Relaxed structures from a DFT study of one W atom on free-standing monolayer 1H-MoSe2 with O in place of one Se of the upper face

They can include metastable forms and reference structures, such as a clean host or a free molecule. Learned potentials proposed many of the starting structures, and made any amorphous part.

A slab (Mo27OSe53W, net moment 2 μB), relaxed in r2SCAN+rVV10:
82
Lattice="14.8664 8.5831 0 -14.8664 8.5831 0 0 0 17" pbc="T T F"
Se 0.035 0.136 6.394
Se -1.668 2.877 6.649
Se 1.707 2.932 6.601
Se -11.512 8.582 6.617
Se 1.677 14.234 6.649
Se -6.605 5.687 6.725
Se -3.3 5.705 6.716
Se 0.017 5.759 6.679
Se 3.337 5.763 6.706
Se -8.238 8.565 6.701
Se -4.957 8.558 6.72
Se -1.633 8.585 6.735
Se -6.583 11.443 6.744
Se 9.918 11.407 6.738
Se -9.871 11.462 6.683
Se 4.97 14.279 6.706
Se 6.638 5.737 6.751
Se 11.598 8.49 6.823
Se 1.666 8.612 6.75
Se 4.973 8.605 6.765
Se 8.286 8.572 6.774
Se -3.289 11.442 6.8
Se 3.274 11.449 6.782
Se 6.61 11.426 6.761
Se -0.037 11.454 6.808
Se -4.913 14.299 6.829
Se -1.633 14.289 6.885
Mo 0.134 15.538 8.144
Mo 1.648 0.992 8.187
Mo -1.495 0.975 8.265
Mo 0.024 3.817 8.29
Mo 3.323 3.825 8.325
Mo -11.577 6.688 8.313
Mo -9.913 9.542 8.323
Mo -3.276 3.792 8.371
Mo -4.957 6.646 8.377
Mo -8.263 6.664 8.37
Mo -1.638 6.658 8.367
Mo 1.666 6.675 8.369
Mo 4.967 6.681 8.4
Mo 8.265 6.666 8.442
Mo -6.612 9.516 8.38
Mo -3.314 9.478 8.393
Mo 0.008 9.523 8.426
Mo 3.31 9.541 8.428
Mo 6.628 9.533 8.429
Mo 9.949 9.525 8.401
Mo -8.254 12.391 8.385
Mo 1.612 12.421 8.438
Mo 4.952 12.407 8.405
Mo 8.274 12.381 8.401
Mo -1.665 12.339 8.527
Mo -4.971 12.368 8.452
Mo -3.299 15.168 8.562
O 0.135 0.155 9.294
Se 1.651 2.817 9.929
Se -11.636 8.621 9.926
Se -1.565 2.827 9.975
Se -6.613 5.712 10.041
Se -3.286 5.694 10.026
Se 0.018 5.681 10
Se 3.304 5.697 10.024
Se -9.949 5.759 10.021
Se -4.979 8.533 10.043
Se -8.294 8.577 10.014
Se -9.93 11.429 10.004
Se 1.539 14.468 10.009
Se -4.91 2.846 10.055
Se 6.59 5.702 10.067
Se 9.834 5.678 10.144
Se -1.651 8.533 10.054
Se 1.664 8.551 10.067
Se 4.968 8.578 10.078
Se 8.308 8.59 10.086
Se -3.369 11.301 10.09
Se -6.645 11.4 10.066
Se 0.027 11.408 10.126
Se 3.298 11.473 10.076
Se 6.614 11.455 10.068
Se 11.867 8.563 10.209
W -0.803 15.914 10.487
Se -2.035 13.896 10.606

A slab (Mo27OSe53W, net moment 2 μB), relaxed in r2SCAN+rVV10:
82
Lattice="14.8664 8.5831 0 -14.8664 8.5831 0 0 0 17" pbc="T T F"
Se -11.482 8.536 6.028
Se 11.479 8.536 6.029
Se -0.001 0.075 6.055
Se -4.955 2.887 6.13
Se -1.663 2.929 6.081
Se 1.661 2.929 6.081
Se 4.953 2.887 6.13
Se -9.898 5.715 6.134
Se -6.591 5.737 6.147
Se 6.588 5.737 6.147
Se 9.896 5.715 6.134
Se -8.224 8.587 6.128
Se 8.222 8.587 6.128
Se -6.602 11.455 6.149
Se 6.6 11.455 6.149
Se -3.303 5.732 6.169
Se -0.001 5.739 6.174
Se 3.3 5.732 6.169
Se -4.932 8.601 6.166
Se -1.645 8.603 6.183
Se 1.642 8.603 6.183
Se 4.93 8.601 6.166
Se -3.282 11.474 6.172
Se -0.001 11.478 6.18
Se 3.279 11.474 6.172
Se -1.613 14.362 6.156
Se 1.611 14.362 6.156
Mo -13.116 9.569 7.647
Mo 13.114 9.569 7.647
Mo -6.606 3.827 7.801
Mo -3.294 3.797 7.799
Mo -0.001 3.795 7.798
Mo 3.292 3.797 7.799
Mo 6.603 3.827 7.801
Mo -11.555 6.693 7.769
Mo -8.251 6.684 7.793
Mo -4.951 6.687 7.823
Mo -1.652 6.681 7.833
Mo 1.65 6.681 7.833
Mo 4.949 6.687 7.823
Mo 8.248 6.684 7.793
Mo 11.553 6.693 7.769
Mo -9.899 9.541 7.755
Mo -6.6 9.548 7.808
Mo 6.598 9.548 7.808
Mo 9.897 9.541 7.755
Mo -3.294 9.563 7.833
Mo -0.001 9.565 7.842
Mo 3.292 9.563 7.833
Mo -4.957 12.413 7.81
Mo 4.955 12.413 7.81
Mo -1.638 12.458 7.826
Mo 1.636 12.458 7.826
Mo -0.001 15.44 7.801
Se -9.918 5.745 9.448
Se 9.915 5.745 9.448
Se -11.567 8.592 9.394
Se -8.27 8.594 9.445
Se 8.267 8.594 9.445
Se 11.564 8.592 9.395
Se -9.908 11.429 9.441
Se 9.906 11.429 9.441
Se -1.6 2.788 9.509
Se 1.598 2.788 9.509
Se -6.613 5.73 9.466
Se -3.306 5.705 9.473
Se -0.001 5.707 9.473
Se 3.303 5.705 9.473
Se 6.611 5.73 9.466
Se -4.955 8.602 9.478
Se -1.652 8.598 9.494
Se 1.65 8.598 9.494
Se 4.953 8.602 9.478
Se -6.611 11.458 9.464
Se -3.294 11.492 9.48
Se -0.001 11.498 9.491
Se 3.292 11.492 9.48
Se 6.609 11.458 9.464
Se -1.622 14.43 9.454
Se 1.619 14.43 9.454
W -0.001 0.691 9.564
O -0.002 16.885 10.972

A slab (Mo27OSe53W, net moment 4 μB), relaxed in r2SCAN+rVV10:
82
Lattice="14.8664 8.5831 0 -14.8664 8.5831 0 0 0 17" pbc="T T F"
W -0.001 2.02 5.867
Se -0.001 17.12 7.428
Se -1.7 2.868 7.683
Se 1.698 2.868 7.683
Se -11.549 8.583 7.722
Se 11.547 8.583 7.721
Se -6.614 5.726 7.815
Se -3.324 5.729 7.8
Se -0.001 5.747 7.754
Se 3.322 5.728 7.8
Se 6.612 5.726 7.814
Se -8.259 8.585 7.803
Se -4.96 8.586 7.821
Se -1.658 8.585 7.809
Se 1.656 8.585 7.809
Se 4.958 8.586 7.821
Se 8.256 8.585 7.803
Se -6.601 11.443 7.814
Se -3.3 11.439 7.81
Se -0.001 11.429 7.8
Se 3.298 11.44 7.809
Se 6.599 11.443 7.814
Se -9.887 11.455 7.789
Se 9.884 11.455 7.789
Se -4.961 14.296 7.785
Se -1.635 14.282 7.756
Se 1.633 14.282 7.756
Se 4.959 14.296 7.785
Mo -13.317 9.473 9.28
Mo 13.315 9.473 9.28
Mo -3.321 3.804 9.45
Mo -0.001 3.792 9.356
Mo 3.319 3.804 9.449
Mo -1.653 6.66 9.447
Mo 1.651 6.66 9.447
Mo -9.939 9.543 9.431
Mo 9.937 9.543 9.431
Mo -3.28 15.269 9.4
Mo 3.277 15.269 9.4
Mo -0.001 15.356 9.358
Mo -8.276 6.679 9.46
Mo -4.96 6.675 9.474
Mo 4.958 6.675 9.474
Mo 8.274 6.679 9.46
Mo -6.616 9.539 9.474
Mo -3.303 9.538 9.475
Mo -0.001 9.531 9.467
Mo 3.301 9.538 9.474
Mo 6.614 9.539 9.474
Mo -8.253 12.398 9.468
Mo -4.945 12.404 9.465
Mo -1.638 12.406 9.451
Mo 1.636 12.406 9.451
Mo 4.942 12.404 9.465
Mo 8.251 12.398 9.469
O -0.001 0.002 10.301
Se -1.602 2.761 11.007
Se 1.599 2.761 11.007
Se -11.687 8.603 11.026
Se 11.685 8.602 11.026
Se -9.958 5.748 11.099
Se -6.623 5.725 11.125
Se -3.295 5.697 11.116
Se -0.001 5.656 11.07
Se 3.292 5.697 11.116
Se 6.621 5.725 11.125
Se 9.955 5.748 11.099
Se -8.302 8.59 11.112
Se -4.961 8.584 11.133
Se -1.649 8.562 11.12
Se 1.647 8.562 11.119
Se 4.959 8.584 11.132
Se 8.299 8.59 11.112
Se -9.923 11.432 11.113
Se 9.921 11.432 11.113
Se -6.6 11.451 11.128
Se -3.286 11.462 11.123
Se -0.001 11.453 11.118
Se 3.284 11.462 11.123
Se 6.597 11.451 11.128
Se -1.599 14.382 11.064
Se 1.597 14.382 11.064

A slab (Mo27OSe53W, net moment 2 μB), relaxed in r2SCAN+rVV10:
82
Lattice="14.8664 8.5831 0 -14.8664 8.5831 0 0 0 17" pbc="T T F"
Se -0.001 0.372 6.556
Se -1.998 14.106 6.753
Se 1.995 14.106 6.753
Se -1.701 2.965 6.946
Se 1.699 2.965 6.946
Se -9.837 5.713 7.048
Se -3.329 5.749 7.032
Se 3.327 5.749 7.032
Se 9.835 5.713 7.048
Se -0.001 5.773 6.995
Se -11.558 8.596 7.01
Se -1.677 8.575 7.02
Se 1.674 8.575 7.02
Se 11.556 8.596 7.01
Se -9.9 11.448 7.04
Se -3.375 11.368 7.022
Se -0.001 11.398 6.993
Se 3.372 11.368 7.022
Se 9.898 11.448 7.04
Se -6.604 5.714 7.062
Se 6.601 5.714 7.062
Se -8.269 8.58 7.06
Se -4.995 8.565 7.056
Se 4.993 8.566 7.056
Se 8.266 8.58 7.059
Se -6.635 11.428 7.056
Se 6.633 11.428 7.056
Mo -0.002 15.271 7.377
Mo -1.581 1.04 8.538
Mo 1.579 1.04 8.538
Mo -0.001 3.846 8.613
Mo -1.689 12.342 8.623
Mo 1.686 12.342 8.623
Mo -6.6 3.809 8.72
Mo -3.307 3.838 8.676
Mo 3.305 3.838 8.676
Mo 6.597 3.809 8.72
Mo -8.244 6.675 8.723
Mo -4.964 6.671 8.719
Mo -1.657 6.679 8.679
Mo 1.655 6.679 8.679
Mo 4.962 6.671 8.719
Mo 8.241 6.675 8.723
Mo -9.94 9.542 8.694
Mo -6.631 9.532 8.725
Mo -3.33 9.506 8.699
Mo -0.001 9.514 8.66
Mo 3.328 9.506 8.699
Mo 6.628 9.532 8.725
Mo 9.938 9.542 8.694
Mo -4.982 12.38 8.701
Mo 4.98 12.38 8.701
Mo -3.316 15.233 8.651
Mo 3.313 15.233 8.651
W -0.002 15.627 9.562
O -0.001 0.359 9.688
Se -1.623 2.851 10.276
Se 1.621 2.851 10.276
Se -9.917 5.728 10.343
Se -0.001 5.709 10.319
Se 9.915 5.728 10.343
Se -11.693 8.6 10.265
Se -1.645 8.575 10.341
Se 1.643 8.575 10.341
Se 11.691 8.6 10.265
Se -3.306 11.417 10.331
Se -0.001 11.44 10.267
Se 3.304 11.417 10.331
Se -4.926 2.857 10.358
Se 4.923 2.857 10.358
Se -6.603 5.713 10.386
Se -3.29 5.721 10.356
Se 3.288 5.721 10.356
Se 6.601 5.713 10.386
Se -8.302 8.589 10.376
Se -4.971 8.574 10.378
Se 4.968 8.574 10.378
Se 8.299 8.589 10.376
Se -6.618 11.44 10.381
Se 6.616 11.44 10.381
Se -1.774 14.185 10.444
Se 1.772 14.186 10.444

A slab (Mo27OSe53W, net moment 2 μB), relaxed in r2SCAN+rVV10:
82
Lattice="14.8664 8.5831 0 -14.8664 8.5831 0 0 0 17" pbc="T T F"
Se 1.918 14.168 6.464
Se -0.002 0.12 6.586
Se 1.674 2.929 6.748
Se -11.569 8.655 6.714
Se -1.892 14.13 6.657
Se -1.656 2.921 6.758
Se 4.969 2.881 6.78
Se -9.856 5.713 6.759
Se -6.597 5.676 6.813
Se -3.311 5.71 6.814
Se 6.627 5.737 6.831
Se 0.014 5.769 6.766
Se 3.333 5.762 6.78
Se -4.992 8.542 6.792
Se -8.267 8.567 6.787
Se -1.66 8.571 6.775
Se 1.68 8.603 6.776
Se 5.01 8.596 6.822
Se -6.631 11.427 6.804
Se -3.37 11.378 6.815
Se -0.048 11.421 6.76
Se 3.338 11.413 6.763
Se 6.649 11.42 6.828
Se 9.886 5.709 6.865
Se 8.346 8.589 6.88
Se 9.951 11.382 6.869
Se 11.707 8.513 6.998
Mo 0.015 15.108 7.759
Mo -11.577 6.726 8.321
Mo 1.63 12.418 8.339
Mo 1.621 1.015 8.372
Mo 0.009 3.873 8.422
Mo 3.316 3.851 8.428
Mo -1.64 6.684 8.444
Mo 1.671 6.703 8.434
Mo -9.935 9.542 8.422
Mo -3.336 9.473 8.445
Mo 0.006 9.532 8.425
Mo 4.957 12.4 8.436
Mo -1.445 1.164 8.522
Mo -3.274 3.818 8.489
Mo -8.258 6.663 8.45
Mo -4.971 6.655 8.468
Mo 4.963 6.69 8.472
Mo 8.259 6.672 8.519
Mo -6.635 9.515 8.457
Mo 3.323 9.546 8.452
Mo 6.646 9.535 8.506
Mo -1.714 12.333 8.468
Mo -8.267 12.389 8.466
Mo -5.01 12.356 8.491
Mo 8.281 12.377 8.499
Mo 9.999 9.51 8.551
Mo -3.32 15.068 8.622
O 0.097 0.512 9.7
Se 1.408 14.505 9.833
W -0.798 15.943 9.758
Se -11.646 8.594 10.03
Se 1.669 2.89 10.061
Se 4.93 2.851 10.096
Se -6.623 5.715 10.134
Se -3.292 5.744 10.12
Se 3.301 5.738 10.107
Se 6.58 5.709 10.143
Se 0.029 5.76 10.095
Se -8.305 8.571 10.102
Se -4.988 8.551 10.119
Se -1.639 8.581 10.098
Se 1.659 8.602 10.097
Se 4.958 8.598 10.134
Se -3.359 11.326 10.109
Se -6.655 11.398 10.139
Se 0.024 11.452 10.058
Se 3.254 11.501 10.059
Se 6.592 11.46 10.139
Se 4.879 14.339 10.05
Se -4.912 2.86 10.169
Se -1.584 2.99 10.183
Se 11.787 8.547 10.219
Se 8.302 8.583 10.183
Se -5.055 14.229 10.205
Se -1.996 13.93 10.536

A slab (Mo27OSe53W, net moment 2 μB), relaxed in r2SCAN+rVV10:
82
Lattice="14.8664 8.5831 0 -14.8664 8.5831 0 0 0 17" pbc="T T F"
Se -1.643 2.962 6.029
Se 1.743 14.263 6.029
Se -9.888 5.719 6.135
Se -6.61 5.728 6.149
Se 0.009 5.745 6.135
Se -3.316 5.758 6.129
Se -1.665 8.597 6.147
Se 1.655 8.579 6.149
Se 11.509 8.564 6.081
Se 14.811 8.552 6.055
Se -0.014 11.438 6.131
Se 3.328 11.417 6.129
Se 6.613 11.427 6.147
Se 9.899 11.437 6.13
Se -1.696 14.269 6.081
Se 1.632 2.804 6.157
Se 4.935 2.85 6.181
Se 3.298 5.693 6.173
Se 6.603 5.711 6.184
Se 9.906 5.72 6.175
Se -11.623 8.595 6.157
Se -8.288 8.594 6.173
Se -4.974 8.602 6.167
Se 4.962 8.559 6.167
Se 8.261 8.582 6.17
Se -6.62 11.447 6.184
Se -3.304 11.447 6.17
Mo -1.72 1.03 7.647
Mo 0.032 15.163 7.647
Mo 1.504 0.869 7.802
Mo -3.304 3.83 7.755
Mo -0.01 3.82 7.769
Mo 3.269 3.778 7.827
Mo 6.592 3.807 7.843
Mo -8.263 6.674 7.811
Mo -4.96 6.683 7.808
Mo -1.654 6.686 7.794
Mo 1.648 6.675 7.811
Mo 4.947 6.659 7.834
Mo 8.264 6.678 7.834
Mo 11.589 6.691 7.798
Mo -9.961 9.526 7.827
Mo -6.627 9.539 7.834
Mo -3.307 9.542 7.823
Mo -0.003 9.539 7.801
Mo 3.307 9.53 7.808
Mo 6.61 9.532 7.823
Mo 9.941 9.542 7.799
Mo -4.951 12.402 7.834
Mo -1.633 12.422 7.799
Mo 1.664 12.391 7.755
Mo 4.963 12.392 7.794
Mo 8.259 12.396 7.801
Mo 3.302 15.249 7.769
Se -4.935 2.878 9.442
Se -1.649 2.86 9.395
Se -3.299 5.714 9.445
Se -0.008 5.712 9.448
Se 0.024 11.454 9.442
Se 3.299 11.453 9.445
Se 1.652 14.309 9.395
Se 4.942 14.304 9.448
Se 1.568 2.777 9.454
Se 4.918 2.84 9.492
Se -6.608 5.719 9.464
Se 3.276 5.695 9.481
Se 6.604 5.72 9.495
Se 9.934 5.736 9.474
Se -11.678 8.554 9.454
Se -8.297 8.574 9.481
Se -4.963 8.581 9.479
Se -1.647 8.582 9.467
Se 1.648 8.585 9.464
Se 4.949 8.579 9.479
Se 8.283 8.599 9.474
Se 11.663 8.58 9.51
Se -6.611 11.443 9.495
Se -3.279 11.458 9.474
Se 6.607 11.45 9.467
Se -1.605 14.395 9.51
W 14.277 8.244 9.565
O 0.253 0.147 10.972

A slab (Mo27OSe53W, net moment 2 μB), relaxed in r2SCAN+rVV10:
82
Lattice="14.8664 8.5831 0 -14.8664 8.5831 0 0 0 17" pbc="T T F"
Se -1.636 2.973 6.494
Se 11.499 8.546 6.548
Se -1.717 14.269 6.547
Se 1.755 14.265 6.495
Se 4.928 2.846 6.623
Se -4.961 2.866 6.573
Se -9.908 5.727 6.597
Se -6.619 5.729 6.578
Se 0.006 5.723 6.597
Se 3.29 5.693 6.605
Se 6.599 5.709 6.597
Se 9.892 5.711 6.592
Se -3.319 5.765 6.562
Se -8.292 8.587 6.605
Se -4.976 8.598 6.579
Se -1.661 8.59 6.572
Se 1.651 8.57 6.578
Se 4.958 8.559 6.579
Se 8.255 8.585 6.588
Se -6.623 11.444 6.597
Se -3.305 11.44 6.588
Se 0.001 11.438 6.573
Se 3.332 11.411 6.562
Se 6.608 11.434 6.572
Se 1.628 2.765 6.705
Se -11.659 8.611 6.704
Se 14.809 8.551 6.751
Mo -1.852 1.119 8.166
Mo -3.31 3.864 8.212
Mo -4.967 6.692 8.233
Mo -1.663 6.693 8.234
Mo -3.313 9.533 8.238
Mo -0.003 9.532 8.23
Mo 3.311 9.52 8.234
Mo 6.6 9.532 8.238
Mo 9.913 9.544 8.236
Mo -1.645 12.396 8.236
Mo 1.69 12.369 8.212
Mo 4.964 12.38 8.234
Mo 8.253 12.399 8.23
Mo 0.041 15.005 8.166
Mo -0.026 3.833 8.271
Mo 3.294 3.814 8.292
Mo 6.597 3.809 8.264
Mo -8.258 6.672 8.252
Mo 1.648 6.68 8.252
Mo 4.95 6.666 8.251
Mo 8.253 6.672 8.252
Mo 11.521 6.652 8.269
Mo -9.917 9.53 8.292
Mo -6.619 9.538 8.251
Mo -4.962 12.395 8.252
Mo 3.306 15.229 8.271
Mo 1.586 0.916 8.459
W 14.114 8.15 9.848
Se -4.953 2.887 9.878
Se -1.693 2.916 9.913
Se 4.955 2.861 9.942
Se -6.604 5.717 9.897
Se -3.318 5.747 9.89
Se 3.297 5.74 9.923
Se 6.6 5.723 9.913
Se 9.877 5.703 9.921
Se -0.017 5.753 9.909
Se -8.247 8.569 9.923
Se -4.962 8.585 9.901
Se -1.656 8.591 9.895
Se 1.649 8.59 9.897
Se 4.953 8.577 9.901
Se 8.253 8.595 9.896
Se -6.611 11.438 9.913
Se -3.298 11.434 9.896
Se 0.023 11.434 9.878
Se 3.318 11.421 9.89
Se 6.611 11.438 9.895
Se 1.678 14.244 9.913
Se 4.972 14.276 9.909
Se 1.635 2.931 9.962
Se -11.511 8.535 9.962
Se 11.537 8.55 9.992
Se -1.694 14.3 9.992
O 0.662 0.383 10.506

A slab (Mo27OSe53W, net moment 2 μB), relaxed in r2SCAN+rVV10:
82
Lattice="14.8664 8.5831 0 -14.8664 8.5831 0 0 0 17" pbc="T T F"
Se -0.004 0.134 6.645
Se -1.638 3.164 6.731
Se 3.531 11.358 6.842
Se -4.894 2.861 6.914
Se 1.657 2.938 6.887
Se 4.908 2.871 6.939
Se 9.72 5.627 6.864
Se -9.833 5.692 6.923
Se -6.583 5.715 6.936
Se -3.307 5.82 6.928
Se 3.293 5.771 6.93
Se 0.027 5.882 6.9
Se -11.596 8.62 6.909
Se 5.019 8.564 6.949
Se 8.317 8.568 6.939
Se 11.695 8.573 6.935
Se -1.655 8.673 6.946
Se 1.677 8.674 6.942
Se -3.507 11.351 6.868
Se 6.722 11.418 6.933
Se -1.89 14.183 6.861
Se 1.814 14.256 6.886
Se 6.551 5.709 6.95
Se -8.31 8.568 6.959
Se -5.018 8.57 6.958
Se -6.723 11.397 6.954
Se 0.023 11.587 7.005
Mo -1.488 1.406 8.414
Mo 1.562 0.997 8.492
Mo -0.006 3.961 8.521
Mo 0.026 13.759 8.547
W -1.228 16.092 8.455
Mo -6.522 3.808 8.593
Mo 6.536 3.806 8.616
Mo -3.252 3.884 8.552
Mo 3.269 3.861 8.582
Mo -8.233 6.646 8.603
Mo -11.465 6.711 8.562
Mo -4.968 6.683 8.607
Mo 4.941 6.676 8.61
Mo 8.215 6.652 8.606
Mo -1.641 6.764 8.585
Mo 1.67 6.765 8.589
Mo -6.675 9.514 8.622
Mo -3.371 9.536 8.615
Mo 3.388 9.548 8.603
Mo 6.686 9.522 8.602
Mo 9.991 9.542 8.567
Mo -9.978 9.553 8.597
Mo 0.015 9.605 8.598
Mo -5.084 12.348 8.614
Mo -2.018 12.253 8.597
Mo 2.08 12.297 8.58
Mo 5.076 12.343 8.594
Mo -3.61 15.079 8.574
O -0.086 0.229 9.489
Se 11.8 8.587 10.098
Se -4.853 2.849 10.228
Se 1.587 2.872 10.19
Se -9.868 5.703 10.249
Se -3.281 5.769 10.24
Se 0.02 5.816 10.232
Se -11.703 8.611 10.204
Se 8.35 8.585 10.245
Se 0.031 11.605 10.164
Se 1.773 14.305 10.221
Se 4.872 2.865 10.262
Se -1.582 3.023 10.262
Se -6.584 5.702 10.269
Se 3.271 5.749 10.261
Se 6.555 5.716 10.274
Se 9.757 5.654 10.338
Se -8.336 8.56 10.261
Se -5.011 8.559 10.276
Se 5.02 8.571 10.264
Se -1.642 8.652 10.255
Se 1.671 8.662 10.253
Se -6.723 11.404 10.286
Se 3.517 11.378 10.347
Se 6.725 11.425 10.262
Se -1.817 14.271 10.254
Se -3.487 11.369 10.355

A slab (Mo27OSe53W), relaxed in r2SCAN+rVV10:
82
Lattice="14.8664 8.5831 0 -14.8664 8.5831 0 0 0 17" pbc="T T F"
Se 2.007 14.084 6.574
Se -1.684 3.188 6.741
Se -0.016 0.019 6.792
Se 3.452 11.311 6.847
Se -4.948 2.861 6.947
Se 1.632 2.885 6.941
Se -9.805 5.69 6.898
Se -6.597 5.732 6.94
Se 3.317 5.705 6.946
Se 9.794 5.659 6.936
Se -3.351 5.837 6.924
Se 0.018 5.844 6.895
Se 5.027 8.516 6.94
Se -1.689 8.625 6.918
Se 1.691 8.579 6.903
Se 0.019 11.392 6.873
Se 6.678 11.397 6.932
Se -1.792 14.216 6.938
Se 6.595 5.682 6.996
Se 8.31 8.546 6.991
Se -11.659 8.606 6.951
Se -8.314 8.587 6.969
Se -5.015 8.62 6.957
Se -9.941 11.419 6.982
Se -6.656 11.424 6.995
Se -3.357 11.426 6.954
Se 11.64 8.592 7.067
Mo 0.355 14.692 8.247
Mo -1.607 1.523 8.504
Mo -0.03 3.952 8.543
Mo 0.017 9.526 8.549
Mo 1.803 12.261 8.467
Mo 3.331 15.174 8.487
Mo 1.485 0.986 8.584
Mo -6.582 3.825 8.601
Mo 3.269 3.813 8.615
Mo -3.312 3.93 8.569
Mo 4.95 6.644 8.627
Mo -8.244 6.665 8.602
Mo -4.988 6.725 8.609
Mo -1.659 6.74 8.574
Mo 1.673 6.708 8.579
Mo -9.996 9.502 8.624
Mo -6.665 9.525 8.64
Mo -3.341 9.542 8.611
Mo 3.37 9.487 8.568
Mo 6.645 9.502 8.616
Mo 9.921 9.569 8.642
Mo -1.648 12.335 8.561
Mo 5.009 12.347 8.554
Mo 8.238 6.636 8.671
Mo -8.301 12.365 8.656
Mo -5.006 12.38 8.656
Mo -3.569 15.087 8.693
W -1.302 16.269 8.737
O -0.233 0.513 9.695
Se 1.567 2.879 10.238
Se -3.319 5.813 10.247
Se 0.009 5.814 10.233
Se -11.754 8.512 10.199
Se -1.64 8.621 10.239
Se 1.675 8.602 10.226
Se 0.086 11.424 10.175
Se 3.375 11.381 10.212
Se 6.634 11.435 10.249
Se 1.755 14.165 10.161
Se 4.954 14.272 10.204
Se 4.882 2.818 10.289
Se -4.928 2.909 10.262
Se -1.659 3.126 10.319
Se -6.61 5.726 10.271
Se 3.274 5.717 10.272
Se 6.559 5.692 10.313
Se -8.336 8.554 10.283
Se -4.989 8.603 10.288
Se 4.98 8.558 10.27
Se 8.285 8.587 10.297
Se 11.655 8.653 10.278
Se -6.656 11.404 10.313
Se -3.283 11.437 10.266
Se -1.561 14.268 10.265
Se -5.074 14.217 10.426

A slab (Mo27OSe53W, net moment 2 μB), relaxed in r2SCAN+rVV10:
82
Lattice="14.8664 8.5831 0 -14.8664 8.5831 0 0 0 17" pbc="T T F"
Se -14.477 8.803 5.684
W 14.204 8.203 7.613
Se 11.644 8.574 7.84
Se -1.62 14.382 7.838
Se 1.59 2.774 7.909
Se 4.926 2.845 7.913
Se -6.608 5.72 7.948
Se -0.005 5.712 7.941
Se 3.28 5.692 7.932
Se 6.598 5.721 7.924
Se 9.914 5.725 7.915
Se -11.669 8.574 7.909
Se -8.297 8.579 7.932
Se -4.961 8.578 7.941
Se -1.65 8.579 7.945
Se 1.649 8.585 7.947
Se 4.947 8.582 7.941
Se 8.282 8.6 7.937
Se -6.614 11.438 7.924
Se 6.604 11.45 7.946
Se -3.278 11.457 7.937
Se 0.019 11.452 7.95
Se 4.944 14.307 7.941
Se -1.639 2.824 7.964
Se -4.941 2.875 7.95
Se -3.296 5.699 7.96
Se 3.287 11.464 7.96
Se 1.626 14.336 7.964
Mo 1.405 0.812 9.492
Mo -1.574 0.914 9.641
Mo -3.29 3.788 9.627
Mo -0.005 3.791 9.591
Mo 3.267 3.76 9.573
Mo 6.591 3.806 9.575
Mo -8.273 6.676 9.595
Mo -4.954 6.671 9.604
Mo -1.648 6.671 9.608
Mo 1.644 6.665 9.594
Mo 4.943 6.659 9.585
Mo 8.269 6.678 9.574
Mo 11.59 6.692 9.561
Mo -9.977 9.534 9.574
Mo -6.629 9.536 9.585
Mo -3.302 9.544 9.592
Mo -0.004 9.545 9.605
Mo 3.3 9.541 9.604
Mo 6.613 9.536 9.592
Mo 9.968 9.544 9.59
Mo -4.949 12.407 9.574
Mo -1.618 12.445 9.589
Mo 1.635 12.424 9.627
Mo 4.953 12.404 9.608
Mo 8.263 12.392 9.605
Mo 0.004 15.347 9.639
Mo 3.28 15.268 9.591
O 14.824 8.559 10.67
Se 1.594 2.723 11.199
Se 4.924 2.844 11.231
Se 3.287 5.675 11.236
Se 6.607 5.715 11.232
Se 9.93 5.734 11.22
Se -11.712 8.603 11.199
Se -8.309 8.594 11.236
Se -4.968 8.594 11.247
Se 4.957 8.568 11.247
Se 8.29 8.588 11.233
Se -6.614 11.449 11.231
Se -3.284 11.47 11.232
Se -1.599 2.858 11.316
Se -9.925 5.74 11.254
Se -6.615 5.725 11.257
Se -3.3 5.715 11.266
Se 0.007 5.702 11.254
Se -1.659 8.587 11.259
Se 1.65 8.577 11.257
Se 11.611 8.561 11.267
Se 6.607 11.437 11.259
Se 9.92 11.422 11.266
Se -0.016 11.464 11.265
Se 3.299 11.452 11.266
Se -1.647 14.36 11.266
Se 1.675 14.354 11.316

A slab (Mo27OSe53W, net moment 2 μB), relaxed in r2SCAN+rVV10:
82
Lattice="14.8664 8.5831 0 -14.8664 8.5831 0 0 0 17" pbc="T T F"
Se -0.001 0.365 6.553
Se -1.981 14.101 6.76
Se 1.979 14.101 6.76
Se -1.702 2.965 6.957
Se 1.699 2.965 6.956
Se -3.332 5.745 7.045
Se 3.329 5.744 7.045
Se -0.001 5.769 7.007
Se -11.561 8.589 7.03
Se -1.678 8.566 7.033
Se 1.676 8.566 7.033
Se 11.559 8.589 7.03
Se -3.373 11.363 7.037
Se -0.001 11.381 7.004
Se 3.37 11.363 7.037
Se -9.842 5.706 7.064
Se -6.607 5.708 7.077
Se 6.604 5.708 7.077
Se 9.839 5.706 7.063
Se -8.271 8.574 7.075
Se -4.998 8.56 7.07
Se 4.995 8.56 7.07
Se 8.268 8.574 7.075
Se -9.899 11.441 7.056
Se -6.634 11.422 7.071
Se 6.631 11.422 7.071
Se 9.896 11.441 7.056
W -0.001 15.281 7.393
Mo -1.574 1.046 8.553
Mo 1.571 1.046 8.553
Mo -0.001 3.845 8.626
Mo -1.68 12.329 8.639
Mo 1.678 12.329 8.64
Mo -3.309 3.835 8.689
Mo 3.306 3.835 8.689
Mo -8.247 6.668 8.737
Mo -4.966 6.666 8.733
Mo -1.658 6.673 8.692
Mo 1.656 6.673 8.692
Mo 4.964 6.666 8.733
Mo 8.245 6.668 8.737
Mo -9.943 9.535 8.711
Mo -6.632 9.525 8.739
Mo -3.331 9.499 8.711
Mo -0.001 9.504 8.674
Mo 3.328 9.499 8.711
Mo 6.629 9.525 8.739
Mo 9.94 9.535 8.711
Mo -8.268 12.386 8.735
Mo -4.98 12.374 8.716
Mo 4.977 12.374 8.716
Mo 8.266 12.386 8.735
Mo -3.31 15.222 8.669
Mo 3.307 15.222 8.669
Mo -0.001 15.642 9.577
O -0.002 0.392 9.685
Se -1.625 2.853 10.292
Se 1.622 2.853 10.292
Se -0.001 5.705 10.332
Se -11.704 8.592 10.278
Se 11.702 8.592 10.278
Se -3.303 11.409 10.345
Se -0.001 11.427 10.286
Se 3.301 11.409 10.345
Se -4.925 2.851 10.372
Se 4.923 2.851 10.372
Se -6.605 5.708 10.4
Se -3.292 5.716 10.37
Se 3.29 5.716 10.37
Se 6.603 5.708 10.4
Se -8.304 8.582 10.391
Se -4.971 8.569 10.392
Se -1.647 8.568 10.355
Se 1.644 8.568 10.355
Se 4.969 8.569 10.392
Se 8.301 8.582 10.391
Se -6.617 11.434 10.395
Se 6.615 11.434 10.395
Se -1.771 14.171 10.446
Se 1.768 14.171 10.447
Se -4.948 14.305 10.358
Se 4.946 14.305 10.358
